Relaxed structures: Fm-3m K2SiF6(111) on Pnma K2SO4(100)

2 cells of K2SiF6(111) on 1 of K2SO4(100), with [10-1] along [010]; the film is strained by +2.5% and +1.6% in the plane and −1.2% along its normal. The learned potential PET-MAD placed the film on the substrate, for up to three pairs of terminations. DFT then relaxed up to 6 Å on each side of the interface, with the rest of the substrate held and the rest of the film rigid, and the same atoms of each slab alone.

The interface (48 F, 36 K, 40 O, 10 S and 8 Si atoms), relaxed in r2SCAN+rVV10:
142
Lattice="5.6761 0 0 0 9.9218 0 0 0 50.4" pbc="T T F"
K 4.249 3.037 7.149
O 4.268 5.693 7.5
O 0.194 1.548 8.493
O 2.623 1.56 8.504
K 4.257 8.81 8.515
O 1.417 9.376 8.602
S 1.409 0.87 9.026
S 4.258 5.687 8.978
O 4.255 4.269 9.464
O 3.048 6.364 9.502
O 5.46 6.365 9.516
K 1.418 4.14 9.803
O 1.403 0.972 10.509
K 4.256 1.955 10.789
K 1.421 7.962 10.914
O 4.256 9.091 11.165
K 4.257 5.862 12.171
O 0.206 3.483 12.374
O 2.627 3.475 12.373
O 1.423 5.569 12.399
S 4.257 9.126 12.644
S 1.419 4.166 12.895
O 4.257 0.606 13.136
O 3.049 8.445 13.164
O 5.465 8.445 13.164
K 1.419 0.895 13.362
O 1.419 4.128 14.368
K 4.257 2.959 14.524
K 1.419 6.963 14.704
O 4.257 5.793 14.86
K 4.257 9.027 15.866
O 0.211 1.477 16.064
O 2.627 1.477 16.064
O 1.419 9.316 16.093
S 4.257 5.756 16.333
S 1.419 0.795 16.583
O 4.257 4.355 16.823
O 3.049 6.438 16.852
O 5.465 6.438 16.852
K 1.419 4.066 17.05
O 1.419 0.832 18.056
K 4.257 2.002 18.212
K 1.419 7.92 18.391
O 4.257 9.089 18.547
K 4.257 5.856 19.554
O 0.211 3.484 19.752
O 2.627 3.484 19.752
O 1.419 5.567 19.78
S 4.253 9.118 20.022
S 1.42 4.165 20.276
O 4.255 0.598 20.518
O 3.044 8.428 20.538
O 5.464 8.428 20.54
K 1.429 0.904 20.688
O 1.418 4.132 21.755
K 4.293 3.046 22.018
K 1.364 6.893 22.129
O 4.223 5.965 22.464
K 4.298 9.143 23.11
O 0.259 1.382 23.275
O 2.67 1.42 23.335
O 1.496 9.227 23.38
S 1.463 0.729 23.828
S 4.15 5.849 23.937
O 4.503 4.484 24.388
O 2.767 6.158 24.403
K 1.47 3.746 24.634
O 5.079 6.835 24.561
O 1.426 0.763 25.306
K 1.419 7.947 25.713
K 4.256 5.882 27.188
F 2.604 3.662 27.533
F 1.398 5.758 27.462
F 0.213 3.652 27.562
F 4.25 0.719 27.714
F 3.06 8.536 27.654
F 5.481 8.559 27.672
K 1.412 1.076 27.76
Si 1.416 4.395 28.487
Si 4.258 9.239 28.634
F 2.624 5.118 29.427
F 1.434 3.049 29.544
F 0.224 5.109 29.455
F 5.449 0.004 29.645
F 4.264 7.847 29.593
F 3.044 9.904 29.631
K 4.256 2.714 29.665
K 1.419 7.6 29.742
K 1.415 4.331 32.021
K 4.253 9.292 32.021
F 3.05 1.985 32.143
F 5.46 1.985 32.146
F 4.253 4.048 32.139
F 0.211 6.946 32.143
F 2.622 6.946 32.146
F 1.415 9.009 32.139
Si 4.254 2.672 33.124
Si 1.415 7.633 33.124
F 4.252 1.296 34.109
F 3.047 3.359 34.104
F 5.459 3.359 34.106
F 1.414 6.256 34.109
F 0.209 8.32 34.104
F 2.621 8.32 34.106
K 1.415 1.012 34.227
K 4.253 5.973 34.227
K 4.253 2.678 36.53
K 1.415 7.638 36.53
F 1.415 2.394 36.648
F 4.253 7.355 36.648
F 0.211 0.331 36.652
F 2.622 0.331 36.654
F 3.05 5.292 36.652
F 5.46 5.292 36.654
Si 1.415 1.019 37.633
Si 4.254 5.98 37.633
F 0.209 1.705 38.613
F 2.621 1.705 38.615
F 4.252 4.603 38.618
F 3.047 6.666 38.613
F 5.459 6.666 38.615
F 1.414 9.564 38.618
K 1.415 4.319 38.736
K 4.253 9.28 38.736
K 1.414 1.018 41.054
K 4.252 5.979 41.054
F 4.248 0.738 41.219
F 0.217 3.622 41.219
F 2.611 3.624 41.225
F 1.41 5.699 41.219
F 3.055 8.582 41.219
F 5.449 8.585 41.225
Si 1.411 4.316 42.216
Si 4.249 9.277 42.216
F 3.037 0.053 43.163
F 5.454 0.056 43.167
K 4.25 2.656 43.209
F 1.41 2.921 43.17
F 0.199 5.013 43.163
F 2.616 5.017 43.167
K 1.411 7.617 43.209
F 4.248 7.882 43.17

The strained slab of Fm-3m K2SiF6(111) alone (48 F, 16 K and 8 Si atoms), relaxed in r2SCAN+rVV10:
72
Lattice="5.6761 0 0 0 9.9218 0 0 0 28.8" pbc="T T F"
F 4.251 0.757 6.627
K 1.415 1.018 6.592
F 0.204 3.622 6.628
F 2.623 3.62 6.626
F 1.414 5.717 6.626
K 4.253 5.98 6.59
F 3.041 8.582 6.629
F 5.461 8.582 6.625
Si 1.414 4.319 7.575
Si 4.252 9.28 7.575
F 3.056 0.049 8.575
F 5.452 0.05 8.572
F 1.415 2.935 8.573
F 0.217 5.013 8.572
F 2.614 5.011 8.572
F 4.253 7.895 8.573
K 4.253 2.657 8.723
K 1.415 7.617 8.723
K 1.419 4.317 11.043
K 4.257 9.278 11.043
F 3.053 1.971 11.164
F 5.463 1.971 11.167
F 4.257 4.034 11.161
F 0.215 6.932 11.164
F 2.625 6.932 11.167
F 1.419 8.995 11.161
Si 4.257 2.658 12.146
Si 1.419 7.619 12.146
F 4.256 1.281 13.13
F 3.05 3.345 13.125
F 5.462 3.345 13.127
F 1.418 6.242 13.13
F 0.212 8.306 13.125
F 2.624 8.306 13.127
K 1.418 0.998 13.248
K 4.256 5.959 13.248
K 4.257 2.663 15.552
K 1.419 7.624 15.552
F 0.215 0.317 15.673
F 2.625 0.317 15.676
F 1.419 2.38 15.67
F 3.053 5.278 15.673
F 5.463 5.278 15.676
F 4.257 7.341 15.67
Si 1.419 1.005 16.654
Si 4.257 5.965 16.654
F 0.212 1.691 17.634
F 2.624 1.691 17.636
F 4.256 4.589 17.639
F 3.05 6.652 17.634
F 5.462 6.652 17.636
F 1.418 9.55 17.639
K 1.418 4.305 17.757
K 4.256 9.266 17.757
K 1.417 1.004 20.075
K 4.255 5.965 20.075
F 4.252 0.723 20.241
F 0.22 3.607 20.24
F 2.614 3.61 20.246
F 1.414 5.684 20.241
F 3.058 8.568 20.24
F 5.452 8.571 20.246
Si 1.414 4.302 21.237
Si 4.252 9.263 21.237
F 3.04 0.038 22.185
F 5.457 0.042 22.189
K 4.253 2.642 22.23
F 1.413 2.907 22.191
F 0.202 4.999 22.185
F 2.619 5.003 22.189
K 1.415 7.603 22.23
F 4.251 7.868 22.191

The interface (48 F, 36 K, 40 O, 10 S and 8 Si atoms), relaxed in r2SCAN+rVV10:
142
Lattice="5.6761 0 0 0 9.9218 0 0 0 50.4" pbc="T T F"
O 4.25 6.529 7.446
K 1.416 6.907 7.43
K 4.255 9.183 8.474
O 0.205 1.419 8.638
O 2.629 1.413 8.647
O 4.252 4.368 8.631
O 1.412 9.233 8.607
S 4.253 5.831 8.77
S 1.414 0.725 9.121
K 1.42 3.888 9.541
O 3.036 6.262 9.517
O 5.475 6.259 9.511
O 1.407 0.703 10.609
K 4.26 2.004 10.691
K 1.419 7.905 10.971
O 4.256 9.077 11.089
K 4.258 5.894 12.109
O 0.206 3.488 12.285
O 2.627 3.48 12.284
O 1.423 5.571 12.337
S 4.257 9.128 12.564
S 1.419 4.166 12.817
O 4.257 0.606 13.057
O 3.049 8.445 13.086
O 5.465 8.445 13.086
K 1.419 0.895 13.284
O 1.419 4.128 14.29
K 4.257 2.959 14.446
K 1.419 6.963 14.625
O 4.257 5.793 14.781
K 4.257 9.027 15.788
O 0.211 1.477 15.986
O 2.627 1.477 15.986
O 1.419 9.316 16.014
S 4.257 5.756 16.255
S 1.419 0.795 16.504
O 4.257 4.355 16.745
O 3.049 6.438 16.773
O 5.465 6.438 16.773
K 1.419 4.066 16.971
O 1.419 0.832 17.978
K 4.257 2.002 18.134
K 1.419 7.92 18.313
O 4.257 9.089 18.469
K 4.257 5.856 19.476
O 0.211 3.484 19.673
O 2.627 3.484 19.673
O 1.419 5.567 19.702
S 4.258 9.14 19.948
S 1.419 4.168 20.2
O 4.258 0.626 20.409
O 3.048 8.456 20.48
O 5.467 8.456 20.479
K 1.42 0.924 20.591
O 1.419 4.128 21.677
K 4.258 2.953 21.786
K 1.42 6.956 22.105
O 4.258 5.74 22.202
O 0.197 1.267 23.103
O 2.643 1.268 23.103
K 4.258 8.87 23.166
S 4.258 5.688 23.682
S 1.42 0.789 23.8
O 1.42 9.238 23.841
O 4.259 4.263 24.156
O 3.051 6.355 24.215
O 5.467 6.354 24.214
K 1.421 4.148 24.468
O 1.42 1.382 25.166
K 4.259 1.965 25.343
K 4.26 5.865 26.872
F 1.422 5.316 27.119
F 0.207 3.241 27.216
F 2.636 3.241 27.214
F 3.055 8.277 27.414
F 5.466 8.277 27.414
F 4.261 0.447 27.474
K 1.423 0.525 27.521
Si 1.422 3.986 28.152
Si 4.261 8.921 28.394
F 0.225 4.707 29.112
F 2.622 4.707 29.11
F 1.423 2.639 29.2
F 4.261 7.515 29.334
K 4.261 2.41 29.434
K 1.423 7.207 29.415
F 3.071 9.6 29.403
F 5.451 9.6 29.403
K 1.423 3.978 31.744
K 4.261 8.939 31.744
F 3.057 1.632 31.866
F 5.467 1.632 31.868
F 4.261 3.695 31.862
F 0.219 6.593 31.866
F 2.629 6.593 31.868
F 1.423 8.656 31.862
Si 4.261 2.319 32.847
Si 1.423 7.28 32.847
F 4.26 0.942 33.832
F 3.054 3.006 33.827
F 5.466 3.006 33.829
F 1.422 5.903 33.832
F 0.216 7.966 33.827
F 2.628 7.966 33.829
K 1.422 0.659 33.95
K 4.26 5.62 33.95
K 4.261 2.324 36.253
K 1.423 7.285 36.253
F 1.423 2.041 36.371
F 3.057 4.939 36.374
F 5.467 4.939 36.377
F 4.261 7.002 36.371
F 0.219 9.9 36.374
F 2.629 9.9 36.377
Si 1.423 0.665 37.356
Si 4.261 5.626 37.356
F 0.216 1.352 38.336
F 2.628 1.352 38.337
F 4.26 4.25 38.341
F 3.054 6.313 38.336
F 5.466 6.313 38.337
F 1.422 9.21 38.341
K 1.422 3.966 38.458
K 4.26 8.927 38.458
K 1.422 0.664 40.776
K 4.26 5.625 40.776
F 4.256 0.385 40.942
F 0.224 3.268 40.942
F 2.618 3.271 40.947
F 1.418 5.345 40.942
F 3.062 8.229 40.942
F 5.456 8.232 40.947
Si 1.418 3.963 41.938
Si 4.256 8.924 41.938
K 4.257 2.303 42.932
F 1.417 2.568 42.893
F 0.206 4.66 42.886
F 2.623 4.664 42.89
K 1.419 7.264 42.932
F 4.255 7.529 42.893
F 3.044 9.621 42.886
F 5.461 9.625 42.89
